Relaxed structures from a DFT study of gaseous PbCl3; name: lead trichloride

They can include metastable forms and fragments. An ion may have rearranged or come apart. Learned potentials proposed many of the starting structures.

The neutral form of PbCl3 (3 Cl and 1 Pb atoms, doublet), relaxed in ωB97X-D3(BJ):
4
pbc="F F F"
Pb 0.322 -0.016 0.548
Cl 0.215 -2.227 -0.423
Cl -1.935 0.774 0.903
Cl 1.397 1.469 -1.027

The cation of PbCl3 (3 Cl and 1 Pb atoms, charge +1, singlet), relaxed in ωB97X-D3(BJ):
4
pbc="F F F"
Pb 0 0 0.001
Cl -0.116 -2.084 -0.954
Cl -1.63 0.683 1.466
Cl 1.746 1.4 -0.513

The anion of PbCl3 (3 Cl and 1 Pb atoms, charge -1, singlet), relaxed in ωB97X-D3(BJ):
4
pbc="F F F"
Pb 0.467 -0.062 0.799
Cl 0.116 -2.162 -0.601
Cl -1.945 0.764 0.842
Cl 1.361 1.46 -1.04
